Relaxed structures: Pnma Cr3C2(001) on Pnma NiSi(001)

7 cells of Cr3C2(001) on 6 of NiSi(001), with [130] along [010]; the film is strained by +0.4% and −4.2% in the plane and +2.1% along its normal. The learned potential PET-MAD placed the film on the substrate, for up to three pairs of terminations. DFT then relaxed up to 6 Å on each side of the interface, with the rest of the substrate held and the rest of the film rigid, and the same atoms of each slab alone.

The interface (56 C, 84 Cr, 60 Ni and 60 Si atoms), relaxed in r2SCAN+rVV10:
260
Lattice="-9.9855 0 0 -3.3285 -10.218 0 0 0 38.4" pbc="T T F"
Si -10.816 -9.282 7.144
Si -7.488 -9.282 7.144
Si -4.159 -9.282 7.144
Si -10.816 -4.173 7.144
Si -7.488 -4.173 7.144
Si -4.159 -4.173 7.144
Ni -12.482 -7.796 7.561
Ni -9.154 -7.796 7.561
Ni -5.825 -7.796 7.561
Ni -9.154 -2.687 7.561
Ni -5.825 -2.687 7.561
Ni -2.497 -2.687 7.561
Ni -9.153 -5.196 8.223
Ni -5.824 -5.196 8.223
Ni -2.496 -5.196 8.223
Ni -9.153 -0.087 8.223
Ni -5.824 -0.087 8.223
Ni -2.496 -0.087 8.223
Si -10.818 -6.755 8.699
Si -7.489 -6.755 8.699
Si -4.161 -6.755 8.699
Si -7.489 -1.646 8.699
Si -4.161 -1.646 8.699
Si -0.832 -1.646 8.699
Si -12.482 -8.606 9.716
Si -9.153 -8.606 9.716
Si -5.825 -8.606 9.716
Si -9.153 -3.497 9.716
Si -5.825 -3.497 9.716
Si -2.496 -3.497 9.716
Ni -10.818 -10.194 10.271
Ni -7.489 -10.194 10.271
Ni -4.161 -10.194 10.271
Ni -10.818 -5.085 10.271
Ni -7.489 -5.085 10.271
Ni -4.161 -5.085 10.271
Ni -10.818 -7.619 10.931
Ni -7.489 -7.619 10.931
Ni -4.161 -7.619 10.931
Ni -7.489 -2.51 10.931
Ni -4.161 -2.51 10.931
Ni -0.832 -2.51 10.931
Si -9.153 -6.025 11.528
Si -5.824 -6.025 11.528
Si -2.496 -6.025 11.528
Si -9.153 -0.916 11.528
Si -5.824 -0.916 11.528
Si -2.496 -0.916 11.528
Si -10.818 -9.304 12.443
Si -7.489 -9.304 12.443
Si -4.161 -9.304 12.443
Si -10.818 -4.195 12.443
Si -7.489 -4.195 12.443
Si -4.161 -4.195 12.443
Ni -12.482 -7.705 13.031
Ni -9.153 -7.705 13.031
Ni -5.825 -7.705 13.031
Ni -9.153 -2.595 13.031
Ni -5.825 -2.595 13.031
Ni -2.496 -2.595 13.031
Ni -9.153 -5.15 13.714
Ni -5.825 -5.15 13.714
Ni -2.496 -5.15 13.714
Ni -9.153 -0.041 13.714
Ni -5.825 -0.041 13.714
Ni -2.496 -0.041 13.714
Si -10.818 -6.749 14.303
Si -7.489 -6.749 14.303
Si -4.161 -6.749 14.303
Si -7.489 -1.64 14.303
Si -4.161 -1.64 14.303
Si -0.832 -1.64 14.303
Si -9.11 -8.584 15.217
Si -5.834 -8.578 15.198
Si -9.128 -3.503 15.2
Si -5.842 -3.464 15.244
Si -12.513 -8.593 15.255
Si -2.501 -3.482 15.252
Ni -7.435 -10.196 15.831
Ni -4.208 -10.185 15.824
Ni -10.794 -10.147 15.817
Ni -10.814 -5.077 15.778
Ni -4.211 -5.084 15.847
Ni -7.417 -5.102 15.892
Ni -10.799 -7.646 16.465
Ni -7.448 -7.613 16.473
Ni -4.238 -7.649 16.54
Ni -10.736 -2.486 16.457
Ni -7.549 -2.523 16.458
Ni -4.177 -2.549 16.539
Si -9.155 -6.096 17.045
Si -2.517 -6.13 17.024
Si -2.494 -1.018 17.111
Si -5.81 -0.909 17.051
Si -9.139 -0.849 17.078
Si -5.782 -6.031 17.307
Si -10.571 -4.094 17.927
Si -4.338 -9.405 18.079
Si -10.772 -9.234 18.078
Si -7.64 -4.287 18.106
Si -4.027 -4.25 18.079
Si -7.163 -9.01 18.184
Ni -6.155 -2.597 18.493
Ni -9.106 -7.771 18.594
Ni -2.304 -2.745 18.62
Ni -2.827 -7.728 18.709
Ni -8.896 -2.476 18.678
Ni -5.404 -7.644 19.055
Ni -2.127 -5.215 19.08
Ni -12.553 -10.152 19.211
Ni -5.292 -0.095 19.248
Ni -9.419 -5.355 19.271
Ni -2.68 -0.362 19.32
Ni -5.801 -4.9 19.41
Si -7.434 -6.573 19.52
Si -4.252 -2.151 19.456
Si -7.273 -0.976 19.534
Si -10.952 -7.175 19.75
Si -0.704 -1.583 19.766
Si -3.94 -6.125 19.911
Cr -7.112 -8.764 20.798
Cr -3.837 -3.991 21.149
Cr -4.368 -9.78 21.174
Cr -6.229 -2.553 21.165
Cr -9.069 -6.848 21.309
Cr -8.651 -1.124 21.342
Cr -11.404 -5.362 21.353
Cr -12.095 -8.891 21.477
Cr -1.614 -2.992 21.474
Cr -4.589 -7.54 21.647
Cr -6.714 -6.013 21.615
Cr -9.13 -4.415 21.551
Cr -3.922 -1.376 21.563
Cr -6.274 -0.034 21.581
C -11.007 -7.257 21.739
C -5.701 -4.338 21.727
C -3.405 -5.834 21.776
C -0.538 -1.371 21.833
C -6.15 -9.966 21.924
C -8.032 -2.809 21.943
C -8.571 -8.587 21.955
C -11.17 -10.058 22.81
C -8.277 -5.671 22.843
C -10.663 -4.166 22.829
C -3.08 -2.725 22.772
C -5.464 -1.29 22.813
C -3.544 -8.612 22.883
C -5.923 -7.138 22.99
Cr -10.133 -8.41 23.116
Cr -2.495 -6.976 23.086
Cr -4.825 -5.493 23.126
Cr -7.163 -4.071 23.117
Cr -1.998 -1.099 23.133
Cr -7.69 -9.846 23.164
Cr -9.623 -2.57 23.157
Cr -2.589 -4.549 23.438
Cr -4.926 -3.091 23.404
Cr -10.177 -6.009 23.453
Cr -7.322 -1.64 23.491
Cr -9.721 -0.188 23.493
Cr -5.453 -8.974 23.634
Cr -7.81 -7.498 23.554
C -11.334 -7.767 24.63
C -3.705 -6.308 24.631
C -6.082 -4.849 24.648
C -8.958 -9.239 24.686
C -8.466 -3.405 24.661
C -0.874 -1.952 24.663
C -3.245 -0.491 24.694
Cr -10.984 -9.793 24.928
Cr -8.139 -5.401 24.937
Cr -10.525 -3.968 24.924
Cr -2.911 -2.502 24.909
Cr -5.264 -1.039 24.924
Cr -3.349 -8.326 24.955
Cr -5.732 -6.842 24.983
Cr -7.17 -9.036 25.531
Cr -9.559 -7.579 25.51
Cr -11.929 -6.129 25.511
Cr -4.31 -4.664 25.523
Cr -6.686 -3.211 25.517
Cr -9.072 -1.757 25.522
Cr -1.452 -0.297 25.527
C -12.741 -9.963 25.836
C -5.126 -8.491 25.835
C -7.515 -7.021 25.838
C -9.899 -5.575 25.841
C -2.29 -4.118 25.84
C -4.659 -2.657 25.839
C -7.036 -1.2 25.828
Cr -9.236 -9.68 26.956
Cr -11.613 -8.221 26.956
Cr -4.005 -6.761 26.956
Cr -6.383 -5.301 26.956
Cr -8.76 -3.841 26.956
Cr -1.152 -2.382 26.956
Cr -3.53 -0.922 26.956
Cr -3.885 -9.134 27.352
Cr -6.263 -7.674 27.352
Cr -8.64 -6.214 27.352
Cr -11.018 -4.755 27.352
Cr -3.41 -3.295 27.352
Cr -5.787 -1.835 27.352
Cr -8.165 -0.376 27.352
C -7.358 -9.321 27.556
C -9.735 -7.861 27.556
C -2.127 -6.401 27.556
C -4.505 -4.941 27.556
C -6.882 -3.482 27.556
C -9.26 -2.022 27.556
C -1.652 -0.562 27.556
C -12.396 -9.428 28.722
C -4.788 -7.968 28.722
C -7.166 -6.508 28.722
C -9.543 -5.049 28.722
C -1.935 -3.589 28.722
C -4.312 -2.129 28.722
C -6.69 -0.669 28.722
Cr -5.873 -9.595 28.921
Cr -8.25 -8.135 28.921
Cr -10.628 -6.676 28.921
Cr -3.02 -5.216 28.921
Cr -5.397 -3.756 28.921
Cr -7.775 -2.296 28.921
Cr -10.152 -0.837 28.921
Cr -10.5 -9.035 29.237
Cr -2.892 -7.575 29.237
Cr -5.27 -6.116 29.237
Cr -7.647 -4.656 29.237
Cr -10.025 -3.196 29.237
Cr -2.417 -1.737 29.237
Cr -4.794 -0.277 29.237
C -4.564 -10.148 30.467
C -6.941 -8.688 30.467
C -9.319 -7.229 30.467
C -11.696 -5.769 30.467
C -4.088 -4.309 30.467
C -6.466 -2.849 30.467
C -8.843 -1.39 30.467
Cr -12.548 -9.66 30.74
Cr -4.94 -8.2 30.74
Cr -7.318 -6.74 30.74
Cr -9.695 -5.281 30.74
Cr -2.087 -3.821 30.74
Cr -4.465 -2.361 30.74
Cr -6.842 -0.901 30.74
Cr -8.807 -8.982 31.178
Cr -11.185 -7.522 31.178
Cr -3.577 -6.063 31.178
Cr -5.954 -4.603 31.178
Cr -8.332 -3.143 31.178
Cr -0.724 -1.684 31.178
Cr -3.101 -0.224 31.178
C -10.713 -9.379 31.318
C -3.105 -7.919 31.318
C -5.482 -6.46 31.318
C -7.86 -5 31.318
C -10.238 -3.54 31.318
C -2.63 -2.08 31.318
C -5.007 -0.621 31.318

The strained slab of Pnma Cr3C2(001) alone (56 C and 84 Cr atoms), relaxed in r2SCAN+rVV10:
140
Lattice="-9.9855 0 0 -3.3285 -10.218 0 0 0 23.04" pbc="T T F"
Cr -4.301 -9.801 6.563
Cr -6.679 -8.341 6.563
Cr -9.056 -6.881 6.563
Cr -11.434 -5.422 6.563
Cr -3.826 -3.962 6.563
Cr -6.203 -2.502 6.563
Cr -8.581 -1.043 6.563
Cr -12.036 -8.877 6.782
Cr -4.428 -7.418 6.782
Cr -6.806 -5.958 6.782
Cr -9.183 -4.498 6.782
Cr -1.575 -3.039 6.782
Cr -3.953 -1.579 6.782
Cr -6.33 -0.119 6.782
C -6.177 -10.155 7.002
C -8.555 -8.696 7.002
C -10.932 -7.236 7.002
C -3.324 -5.776 7.002
C -5.702 -4.317 7.002
C -8.079 -2.857 7.002
C -0.471 -1.397 7.002
C -11.148 -10.068 8.058
C -3.54 -8.608 8.059
C -5.918 -7.149 8.058
C -8.295 -5.689 8.058
C -10.673 -4.229 8.059
C -3.064 -2.769 8.058
C -5.442 -1.31 8.059
Cr -7.692 -9.914 8.334
Cr -10.07 -8.454 8.334
Cr -2.462 -6.994 8.334
Cr -4.839 -5.534 8.334
Cr -7.216 -4.075 8.334
Cr -9.594 -2.615 8.334
Cr -1.986 -1.155 8.334
Cr -5.431 -8.988 8.668
Cr -7.808 -7.528 8.668
Cr -10.185 -6.069 8.668
Cr -2.578 -4.609 8.668
Cr -4.955 -3.149 8.668
Cr -7.332 -1.689 8.668
Cr -9.71 -0.23 8.668
C -8.952 -9.29 9.839
C -11.33 -7.83 9.839
C -3.722 -6.371 9.839
C -6.099 -4.911 9.839
C -8.477 -3.451 9.839
C -0.869 -1.991 9.839
C -3.246 -0.532 9.839
Cr -10.988 -9.847 10.133
Cr -3.38 -8.388 10.133
Cr -5.758 -6.928 10.133
Cr -8.135 -5.468 10.133
Cr -10.513 -4.008 10.133
Cr -2.905 -2.549 10.133
Cr -5.282 -1.089 10.133
Cr -7.177 -9.105 10.716
Cr -9.554 -7.646 10.716
Cr -11.932 -6.186 10.716
Cr -4.324 -4.726 10.716
Cr -6.701 -3.266 10.716
Cr -9.079 -1.807 10.716
Cr -1.471 -0.347 10.716
C -12.753 -10.015 11.025
C -5.145 -8.555 11.025
C -7.522 -7.096 11.025
C -9.9 -5.636 11.025
C -2.292 -4.176 11.025
C -4.67 -2.716 11.025
C -7.047 -1.257 11.025
Cr -9.237 -9.73 12.148
Cr -11.615 -8.271 12.148
Cr -4.007 -6.811 12.148
Cr -6.384 -5.351 12.148
Cr -8.762 -3.891 12.148
Cr -1.154 -2.432 12.148
Cr -3.531 -0.972 12.148
Cr -3.887 -9.184 12.544
Cr -6.264 -7.724 12.544
Cr -8.642 -6.264 12.544
Cr -11.019 -4.805 12.544
Cr -3.411 -3.345 12.544
Cr -5.789 -1.885 12.544
Cr -8.166 -0.425 12.544
C -7.359 -9.371 12.748
C -9.737 -7.911 12.748
C -2.129 -6.451 12.748
C -4.506 -4.992 12.748
C -6.884 -3.532 12.748
C -9.261 -2.072 12.748
C -1.653 -0.612 12.748
C -12.398 -9.478 13.914
C -4.79 -8.018 13.914
C -7.167 -6.558 13.914
C -9.545 -5.099 13.914
C -1.937 -3.639 13.914
C -4.314 -2.179 13.914
C -6.691 -0.719 13.914
Cr -5.874 -9.645 14.113
Cr -8.252 -8.185 14.113
Cr -10.629 -6.726 14.113
Cr -3.021 -5.266 14.113
Cr -5.399 -3.806 14.113
Cr -7.776 -2.346 14.113
Cr -10.154 -0.887 14.113
Cr -10.502 -9.085 14.429
Cr -2.894 -7.625 14.429
Cr -5.271 -6.166 14.429
Cr -7.649 -4.706 14.429
Cr -10.026 -3.246 14.429
Cr -2.418 -1.787 14.429
Cr -4.796 -0.327 14.429
C -4.565 -10.198 15.659
C -6.943 -8.738 15.659
C -9.32 -7.279 15.659
C -11.698 -5.819 15.659
C -4.09 -4.359 15.659
C -6.467 -2.9 15.659
C -8.845 -1.44 15.659
Cr -12.55 -9.71 15.932
Cr -4.942 -8.25 15.932
Cr -7.319 -6.79 15.932
Cr -9.697 -5.331 15.932
Cr -2.089 -3.871 15.932
Cr -4.466 -2.411 15.932
Cr -6.844 -0.952 15.932
Cr -8.809 -9.032 16.371
Cr -11.186 -7.572 16.371
Cr -3.578 -6.113 16.371
Cr -5.956 -4.653 16.371
Cr -8.333 -3.193 16.371
Cr -0.725 -1.734 16.371
Cr -3.103 -0.274 16.371
C -10.715 -9.429 16.51
C -3.107 -7.969 16.51
C -5.484 -6.51 16.51
C -7.862 -5.05 16.51
C -10.239 -3.59 16.51
C -2.631 -2.13 16.51
C -5.008 -0.671 16.51

The interface (56 C, 84 Cr, 60 Ni and 60 Si atoms), relaxed in r2SCAN+rVV10:
260
Lattice="-9.9855 0 0 -3.3285 -10.218 0 0 0 38.4" pbc="T T F"
Si -10.816 -9.282 7.171
Si -7.488 -9.282 7.171
Si -4.159 -9.282 7.171
Si -10.816 -4.173 7.171
Si -7.488 -4.173 7.171
Si -4.159 -4.173 7.171
Ni -12.482 -7.796 7.588
Ni -9.154 -7.796 7.588
Ni -5.825 -7.796 7.588
Ni -9.154 -2.687 7.588
Ni -5.825 -2.687 7.588
Ni -2.497 -2.687 7.588
Ni -9.153 -5.196 8.25
Ni -5.824 -5.196 8.25
Ni -2.496 -5.196 8.25
Ni -9.153 -0.087 8.25
Ni -5.824 -0.087 8.25
Ni -2.496 -0.087 8.25
Si -10.818 -6.755 8.725
Si -7.489 -6.755 8.725
Si -4.161 -6.755 8.725
Si -7.489 -1.646 8.725
Si -4.161 -1.646 8.725
Si -0.832 -1.646 8.725
Si -12.482 -8.606 9.743
Si -9.153 -8.606 9.743
Si -5.825 -8.606 9.743
Si -9.153 -3.497 9.743
Si -5.825 -3.497 9.743
Si -2.496 -3.497 9.743
Ni -10.818 -10.194 10.298
Ni -7.489 -10.194 10.298
Ni -4.161 -10.194 10.298
Ni -10.818 -5.085 10.298
Ni -7.489 -5.085 10.298
Ni -4.161 -5.085 10.298
Ni -10.818 -7.619 10.958
Ni -7.489 -7.619 10.958
Ni -4.161 -7.619 10.958
Ni -7.489 -2.51 10.958
Ni -4.161 -2.51 10.958
Ni -0.832 -2.51 10.958
Si -9.153 -6.025 11.555
Si -5.824 -6.025 11.555
Si -2.496 -6.025 11.555
Si -9.153 -0.916 11.555
Si -5.824 -0.916 11.555
Si -2.496 -0.916 11.555
Si -10.818 -9.304 12.47
Si -7.489 -9.304 12.47
Si -4.161 -9.304 12.47
Si -10.818 -4.195 12.47
Si -7.489 -4.195 12.47
Si -4.161 -4.195 12.47
Ni -12.482 -7.705 13.058
Ni -9.153 -7.705 13.058
Ni -5.825 -7.705 13.058
Ni -9.153 -2.595 13.058
Ni -5.825 -2.595 13.058
Ni -2.496 -2.595 13.058
Ni -9.153 -5.15 13.741
Ni -5.825 -5.15 13.741
Ni -2.496 -5.15 13.741
Ni -9.153 -0.041 13.741
Ni -5.825 -0.041 13.741
Ni -2.496 -0.041 13.741
Si -10.818 -6.749 14.329
Si -7.489 -6.749 14.329
Si -4.161 -6.749 14.329
Si -7.489 -1.64 14.329
Si -4.161 -1.64 14.329
Si -0.832 -1.64 14.329
Si -12.464 -8.576 15.23
Si -9.175 -8.579 15.236
Si -9.132 -3.454 15.239
Si -5.841 -3.484 15.217
Si -5.83 -8.579 15.278
Si -2.523 -3.483 15.29
Ni -7.529 -10.18 15.837
Ni -4.129 -10.159 15.83
Ni -7.503 -5.083 15.829
Ni -10.819 -10.18 15.858
Ni -10.769 -5.051 15.876
Ni -4.189 -5.096 15.877
Ni -7.541 -7.67 16.538
Ni -10.828 -7.629 16.495
Ni -4.102 -7.615 16.507
Ni -4.253 -2.557 16.506
Ni -10.802 -2.531 16.49
Ni -7.444 -2.503 16.499
Si -2.51 -0.953 16.968
Si -5.873 -6.125 17.096
Si -2.462 -5.976 17.099
Si -9.158 -0.927 17.097
Si -9.135 -6.029 17.155
Si -5.837 -0.896 17.152
Si -7.371 -4.186 17.969
Si -10.906 -9.404 18.063
Si -7.498 -9.355 18.098
Si -4.042 -9.199 18.086
Si -4.337 -4.252 18.116
Si -10.728 -4.152 18.114
Ni -2.623 -2.695 18.39
Ni -9.335 -7.793 18.537
Ni -9.01 -2.607 18.533
Ni -5.896 -7.799 18.639
Ni -12.271 -7.643 18.597
Ni -5.825 -2.564 18.684
Ni -2.349 -0.114 19.081
Ni -6.03 -5.37 19.312
Ni -2.561 -5.075 19.272
Si -0.892 -1.877 19.44
Ni -9.263 -0.156 19.402
Ni -5.876 -0.031 19.41
Si -4.117 -6.79 19.524
Ni -8.836 -4.985 19.478
Si -10.625 -6.294 19.569
Si -4.032 -1.52 19.645
Si -7.664 -7.238 19.949
Si -7.449 -1.625 19.882
Cr -7.285 -9.52 21.206
Cr -9.658 -8.07 21.224
Cr -6.873 -3.685 21.179
C -11.632 -8.551 21.347
Cr -12.085 -6.685 21.29
C -6.357 -5.552 21.296
Cr -4.405 -5.188 21.333
C -8.78 -4.165 21.293
C -1.169 -2.718 21.302
Cr -9.245 -2.256 21.255
C -9.212 -9.916 21.375
C -4.02 -7.103 21.419
Cr -1.589 -0.785 21.436
C -3.521 -1.22 21.463
Cr -5.426 -1.534 21.749
Cr -5.873 -7.359 21.818
Cr -10.618 -4.498 21.789
Cr -2.985 -3.043 21.8
Cr -7.761 -0.056 21.802
Cr -3.458 -8.859 21.867
Cr -8.185 -5.89 21.87
C -5.497 -9.308 22.192
C -7.878 -7.882 22.213
C -2.621 -4.982 22.226
C -5.056 -3.516 22.192
C -7.405 -2.05 22.192
C -10.261 -6.469 22.251
C -9.764 -0.602 22.266
Cr -6.164 -5.255 23.349
Cr -8.551 -3.786 23.336
Cr -0.925 -2.352 23.33
Cr -9.013 -9.64 23.354
Cr -11.378 -8.175 23.355
Cr -3.789 -6.706 23.365
Cr -3.322 -0.879 23.36
Cr -4.377 -10.184 23.724
Cr -6.75 -8.723 23.683
Cr -9.136 -7.273 23.701
Cr -11.506 -5.811 23.701
Cr -3.903 -4.339 23.687
Cr -6.277 -2.888 23.659
Cr -8.659 -1.429 23.689
C -10.892 -10 23.898
C -3.278 -8.531 23.912
C -5.675 -7.074 23.904
C -8.041 -5.613 23.909
C -10.416 -4.17 23.885
C -2.811 -2.699 23.899
C -5.201 -1.243 23.893
C -5.879 -9.917 25.066
C -8.247 -8.463 25.065
C -10.627 -7.001 25.072
C -3.025 -5.538 25.062
C -5.402 -4.077 25.052
C -7.776 -2.624 25.056
C -10.155 -1.165 25.064
Cr -9.537 -5.354 25.249
Cr -1.931 -3.899 25.243
Cr -4.316 -2.438 25.243
Cr -6.688 -0.982 25.245
Cr -12.389 -9.738 25.253
Cr -4.789 -8.274 25.251
Cr -7.165 -6.82 25.253
Cr -10.13 -8.83 25.633
Cr -2.52 -7.373 25.636
Cr -4.911 -5.902 25.622
Cr -7.281 -4.447 25.619
Cr -9.658 -2.99 25.633
Cr -2.059 -1.529 25.625
Cr -4.435 -0.069 25.637
C -3.67 -9.118 26.779
C -6.048 -7.658 26.779
C -8.425 -6.199 26.779
C -10.803 -4.739 26.779
C -3.195 -3.279 26.779
C -5.572 -1.819 26.779
C -7.95 -0.36 26.779
Cr -5.699 -9.664 27.076
Cr -8.077 -8.204 27.076
Cr -10.454 -6.744 27.076
Cr -2.846 -5.284 27.076
Cr -5.224 -3.825 27.076
Cr -7.601 -2.365 27.076
Cr -9.979 -0.905 27.076
Cr -11.88 -8.932 27.661
Cr -4.272 -7.473 27.661
Cr -6.649 -6.013 27.661
Cr -9.027 -4.553 27.661
Cr -1.419 -3.094 27.661
Cr -3.796 -1.634 27.661
Cr -6.174 -0.174 27.661
C -7.473 -9.845 27.954
C -9.851 -8.386 27.954
C -12.228 -6.926 27.954
C -4.62 -5.466 27.954
C -6.998 -4.006 27.954
C -9.375 -2.547 27.954
C -1.767 -1.087 27.954
Cr -3.959 -9.561 29.115
Cr -6.337 -8.101 29.115
Cr -8.714 -6.642 29.115
Cr -11.092 -5.182 29.115
Cr -3.484 -3.722 29.115
Cr -5.861 -2.263 29.115
Cr -8.239 -0.803 29.115
Cr -8.592 -9.027 29.491
Cr -10.97 -7.567 29.491
Cr -3.362 -6.107 29.491
Cr -5.739 -4.648 29.491
Cr -8.117 -3.188 29.491
Cr -10.494 -1.728 29.491
Cr -2.886 -0.269 29.491
C -12.059 -9.177 29.744
C -4.451 -7.717 29.744
C -6.828 -6.258 29.744
C -9.206 -4.798 29.744
C -1.598 -3.338 29.744
C -3.975 -1.879 29.744
C -6.353 -0.419 29.744
C -7.08 -9.257 30.778
C -9.458 -7.797 30.778
C -11.836 -6.337 30.778
C -4.228 -4.878 30.778
C -6.605 -3.418 30.778
C -8.982 -1.958 30.778
C -1.375 -0.499 30.778
Cr -10.57 -9.452 31.038
Cr -2.962 -7.992 31.038
Cr -5.339 -6.532 31.038
Cr -7.717 -5.073 31.038
Cr -10.094 -3.613 31.038
Cr -2.486 -2.153 31.038
Cr -4.864 -0.694 31.038
Cr -5.213 -8.912 31.255
Cr -7.591 -7.452 31.255
Cr -9.968 -5.993 31.255
Cr -2.36 -4.533 31.255
Cr -4.738 -3.073 31.255
Cr -7.115 -1.613 31.255
Cr -9.493 -0.154 31.255

The strained slab of Pnma Cr3C2(001) alone (56 C and 84 Cr atoms), relaxed in r2SCAN+rVV10:
140
Lattice="-9.9855 0 0 -3.3285 -10.218 0 0 0 23.04" pbc="T T F"
C -9.221 -9.953 6.563
C -11.598 -8.493 6.563
C -3.99 -7.034 6.563
C -6.368 -5.574 6.563
C -8.745 -4.114 6.563
C -1.137 -2.655 6.563
C -3.515 -1.195 6.563
Cr -7.32 -9.569 6.712
Cr -9.697 -8.109 6.712
Cr -12.075 -6.65 6.712
Cr -4.467 -5.19 6.712
Cr -6.844 -3.73 6.712
Cr -9.222 -2.271 6.712
Cr -1.614 -0.811 6.712
Cr -3.448 -8.78 7.105
Cr -5.825 -7.32 7.105
Cr -8.203 -5.86 7.105
Cr -10.58 -4.4 7.105
Cr -2.972 -2.941 7.105
Cr -5.35 -1.481 7.105
Cr -7.727 -0.021 7.105
C -5.444 -9.257 7.393
C -7.822 -7.797 7.393
C -10.199 -6.338 7.393
C -2.591 -4.878 7.393
C -4.969 -3.418 7.393
C -7.346 -1.959 7.393
C -9.724 -0.499 7.393
Cr -9.024 -9.644 8.649
Cr -11.401 -8.184 8.649
Cr -3.793 -6.725 8.649
Cr -6.171 -5.265 8.649
Cr -8.548 -3.805 8.649
Cr -0.94 -2.345 8.649
Cr -3.318 -0.886 8.649
Cr -4.397 -10.197 8.936
Cr -6.775 -8.738 8.936
Cr -9.152 -7.278 8.935
Cr -11.53 -5.818 8.936
Cr -3.922 -4.358 8.936
Cr -6.299 -2.899 8.936
Cr -8.677 -1.439 8.936
C -10.915 -10.018 9.151
C -3.307 -8.558 9.151
C -5.684 -7.098 9.151
C -8.062 -5.639 9.151
C -10.44 -4.179 9.151
C -2.831 -2.719 9.151
C -5.209 -1.26 9.151
C -5.883 -9.922 10.299
C -8.261 -8.462 10.299
C -10.638 -7.003 10.299
C -3.03 -5.543 10.299
C -5.408 -4.083 10.299
C -7.785 -2.623 10.299
C -10.163 -1.164 10.299
Cr -12.398 -9.734 10.5
Cr -4.79 -8.274 10.5
Cr -7.167 -6.815 10.5
Cr -9.545 -5.355 10.5
Cr -1.937 -3.895 10.5
Cr -4.314 -2.436 10.5
Cr -6.692 -0.976 10.5
Cr -10.141 -8.828 10.912
Cr -2.533 -7.368 10.912
Cr -4.911 -5.908 10.912
Cr -7.288 -4.449 10.912
Cr -9.666 -2.989 10.912
Cr -2.058 -1.529 10.912
Cr -4.435 -0.07 10.912
C -3.67 -9.109 12.03
C -6.047 -7.649 12.03
C -8.425 -6.189 12.03
C -10.802 -4.729 12.03
C -3.194 -3.27 12.03
C -5.572 -1.81 12.03
C -7.949 -0.35 12.03
Cr -5.699 -9.654 12.328
Cr -8.076 -8.194 12.328
Cr -10.454 -6.735 12.328
Cr -2.846 -5.275 12.328
Cr -5.223 -3.815 12.328
Cr -7.601 -2.356 12.328
Cr -9.978 -0.896 12.328
Cr -11.88 -8.923 12.912
Cr -4.272 -7.463 12.912
Cr -6.649 -6.004 12.912
Cr -9.027 -4.544 12.912
Cr -1.419 -3.084 12.912
Cr -3.796 -1.625 12.912
Cr -6.174 -0.165 12.912
C -7.473 -9.836 13.206
C -9.85 -8.376 13.206
C -12.228 -6.917 13.206
C -4.62 -5.457 13.206
C -6.997 -3.997 13.206
C -9.375 -2.537 13.206
C -1.767 -1.078 13.206
Cr -3.959 -9.552 14.367
Cr -6.336 -8.092 14.367
Cr -8.714 -6.632 14.367
Cr -11.091 -5.173 14.367
Cr -3.483 -3.713 14.367
Cr -5.861 -2.253 14.367
Cr -8.238 -0.794 14.367
Cr -8.592 -9.018 14.743
Cr -10.969 -7.558 14.743
Cr -3.361 -6.098 14.743
Cr -5.739 -4.638 14.743
Cr -8.117 -3.179 14.743
Cr -10.494 -1.719 14.743
Cr -2.886 -0.259 14.743
C -12.059 -9.168 14.996
C -4.451 -7.708 14.996
C -6.828 -6.248 14.996
C -9.206 -4.789 14.996
C -1.598 -3.329 14.996
C -3.975 -1.869 14.996
C -6.353 -0.409 14.996
C -7.08 -9.248 16.029
C -9.458 -7.788 16.029
C -11.835 -6.328 16.029
C -4.227 -4.868 16.029
C -6.605 -3.409 16.029
C -8.982 -1.949 16.029
C -1.374 -0.489 16.029
Cr -10.569 -9.443 16.29
Cr -2.961 -7.983 16.29
Cr -5.339 -6.523 16.29
Cr -7.716 -5.064 16.29
Cr -10.094 -3.604 16.29
Cr -2.486 -2.144 16.29
Cr -4.863 -0.684 16.29
Cr -5.213 -8.903 16.507
Cr -7.591 -7.443 16.507
Cr -9.968 -5.983 16.507
Cr -2.36 -4.524 16.507
Cr -4.738 -3.064 16.507
Cr -7.115 -1.604 16.507
Cr -9.493 -0.144 16.507
